Relaxed structures: Pbca PdSe2(001) on F-43m GaAs(100)

1 cell of PdSe2(001) on 2 of GaAs(100), with [010] along [001]; the film is strained by −2.2% and −4.3% in the plane and +6.2% along its normal. The learned potential PET-MAD placed the film on the substrate, for up to three pairs of terminations. DFT then relaxed up to 6 Å on each side of the interface, with the rest of the substrate held and the rest of the film rigid, and the same atoms of each slab alone.

The interface (16 As, 16 Ga, 12 Pd and 24 Se atoms), relaxed in r2SCAN+rVV10:
68
Lattice="3.9949 3.9949 0 -3.9949 3.9949 0 0 0 60.48" pbc="T T F"
As 0.002 5.972 7.26
Ga -1.498 5.989 9.045
Ga 1.494 5.989 9.052
As -1.999 3.994 10.371
As 1.998 3.991 10.373
Ga 0 0.022 11.804
Ga -0.001 3.974 11.803
As 0 1.998 13.219
As 0 5.992 13.219
Ga -1.998 1.998 14.632
Ga 1.998 1.998 14.632
As -1.998 3.995 16.044
As 1.997 3.995 16.044
Ga 0 0 17.456
Ga 0 3.995 17.456
As 0 1.998 18.869
As 0 5.992 18.869
Ga -1.998 1.998 20.281
Ga 1.998 1.998 20.281
As -1.998 3.995 21.694
As 1.997 3.995 21.694
Ga 0 0 23.106
Ga 0 3.995 23.106
As 0.012 1.992 24.518
As -0.002 5.991 24.499
Ga -1.976 6 25.941
Ga 1.989 5.962 25.909
As -1.937 3.964 27.289
As 2.041 3.999 27.36
Ga -3.88 4.03 28.727
Ga 0.031 3.974 28.762
Se -0.256 6.018 29.997
As -0.214 1.956 30.234
Pd 1.662 5.358 31.417
Se -2.074 3.961 32.049
Pd 0.983 2.153 32.455
Se 0.037 4.402 33.024
Se 3.201 4.535 33.085
Se 1.962 1.995 35.215
Se 1.139 6.818 35.225
Pd -0.904 3.963 36.023
Pd 3.091 3.963 36.025
Se 0.224 1.937 36.827
Se 1.075 5.085 36.826
Se 3.068 3.089 39.333
Se -1.778 3.935 39.327
Pd 1.092 1.966 40.136
Pd 1.091 5.963 40.135
Se -0.037 3.993 40.937
Se 3.106 4.84 40.937
Se 1.965 1.995 43.44
Se 1.113 6.835 43.444
Pd -0.904 3.963 44.244
Pd 3.091 3.963 44.246
Se 0.224 1.937 45.049
Se 1.075 5.085 45.047
Se -1.778 3.935 47.549
Se 3.068 3.089 47.554
Pd 1.092 1.966 48.357
Pd 1.091 5.963 48.356
Se -0.042 3.986 49.146
Se 3.11 4.83 49.146
Se 1.961 1.977 51.671
Se 1.112 6.819 51.672
Pd -0.893 3.946 52.438
Pd 3.082 3.964 52.442
Se 0.222 1.926 53.267
Se 1.063 5.081 53.266

The strained slab of Pbca PdSe2(001) alone (12 Pd and 24 Se atoms), relaxed in r2SCAN+rVV10:
36
Lattice="3.9949 3.9949 0 -3.9949 3.9949 0 0 0 35.84" pbc="T T F"
Se -1.703 3.891 6.855
Se -0.854 7.037 6.855
Pd 1.19 1.916 7.698
Pd 1.166 5.935 7.697
Se 0.047 3.945 8.458
Se 3.195 4.793 8.457
Se -2.799 2.803 10.954
Se -1.949 5.948 10.953
Pd -0.828 3.927 11.754
Pd 3.168 3.926 11.755
Se 0.301 1.9 12.558
Se 1.151 5.048 12.556
Se -1.701 3.898 15.058
Se -0.85 7.047 15.063
Pd 1.168 1.93 15.866
Pd 1.168 5.926 15.865
Se 0.04 3.956 16.668
Se 3.183 4.804 16.667
Se -1.953 5.953 19.171
Se 1.19 6.798 19.175
Pd -0.828 3.927 19.975
Pd 3.168 3.926 19.977
Se 0.301 1.9 20.779
Se 1.151 5.048 20.777
Se -1.701 3.898 23.279
Se -0.85 7.047 23.285
Pd 1.168 1.93 24.087
Pd 1.168 5.926 24.086
Se 0.034 3.949 24.876
Se 3.186 4.793 24.877
Se -1.958 5.935 27.402
Se 1.189 6.783 27.403
Pd -0.816 3.909 28.168
Pd 3.158 3.927 28.172
Se 0.299 1.889 28.997
Se 1.139 5.045 28.997

The interface (16 As, 16 Ga, 12 Pd and 24 Se atoms), relaxed in r2SCAN+rVV10:
68
Lattice="3.9949 3.9949 0 -3.9949 3.9949 0 0 0 57.6" pbc="T T F"
Ga -3.994 3.994 6.5
As -0.006 2.286 6.595
As -0.003 5.702 6.595
Ga 1.994 1.995 8.103
Ga 1.993 5.991 8.102
As 1.999 3.991 9.549
As -2 3.992 9.55
Ga 0 0 10.958
Ga 0 3.995 10.958
As 0 1.998 12.37
As 0 5.992 12.37
Ga -1.998 1.998 13.783
Ga 1.998 1.998 13.783
As -1.998 3.995 15.195
As 1.997 3.995 15.195
Ga 0 0 16.607
Ga 0 3.995 16.607
As 0 1.998 18.02
As 0 5.992 18.02
Ga -1.998 1.998 19.432
Ga 1.998 1.998 19.432
As -1.998 3.995 20.845
As 1.997 3.995 20.845
Ga -3.991 3.995 22.265
Ga -0.004 3.985 22.253
As 0.003 2.001 23.681
As -0.002 5.979 23.66
Ga 2.014 2.026 25.099
Ga 1.986 5.922 25.086
As -2.209 3.98 26.497
As 2.277 3.985 26.602
Ga 0.022 3.959 27.303
Se 1.028 1.44 28.911
Se 0.189 6.326 28.992
Pd -0.9 4.328 29.778
Pd 3.05 4.327 29.772
Se -2.029 2.337 30.582
Se 1.086 3.218 30.665
Se -0.101 0.309 33.043
Se -0.958 5.157 33.041
Pd 1.017 2.282 33.84
Pd 1.016 6.278 33.838
Se -1 3.405 34.641
Se 2.145 4.252 34.642
Se 0.994 1.409 37.148
Se 0.143 6.25 37.142
Pd -0.983 4.282 37.95
Pd 3.013 4.281 37.951
Se -2.111 2.312 38.752
Se 1.032 3.16 38.752
Se -0.109 0.314 41.255
Se -0.961 5.155 41.259
Pd 1.017 2.282 42.062
Pd 1.016 6.278 42.059
Se -1 3.405 42.862
Se 2.145 4.252 42.864
Se 0.994 1.409 45.369
Se 0.143 6.25 45.364
Pd -0.983 4.282 46.171
Pd 3.013 4.281 46.172
Se -2.117 2.305 46.961
Se 1.036 3.149 46.961
Se -0.114 0.296 49.486
Se -0.962 5.139 49.487
Pd 1.007 2.283 50.257
Pd 1.028 6.26 50.253
Se -1.012 3.401 51.081
Se 2.143 4.24 51.082
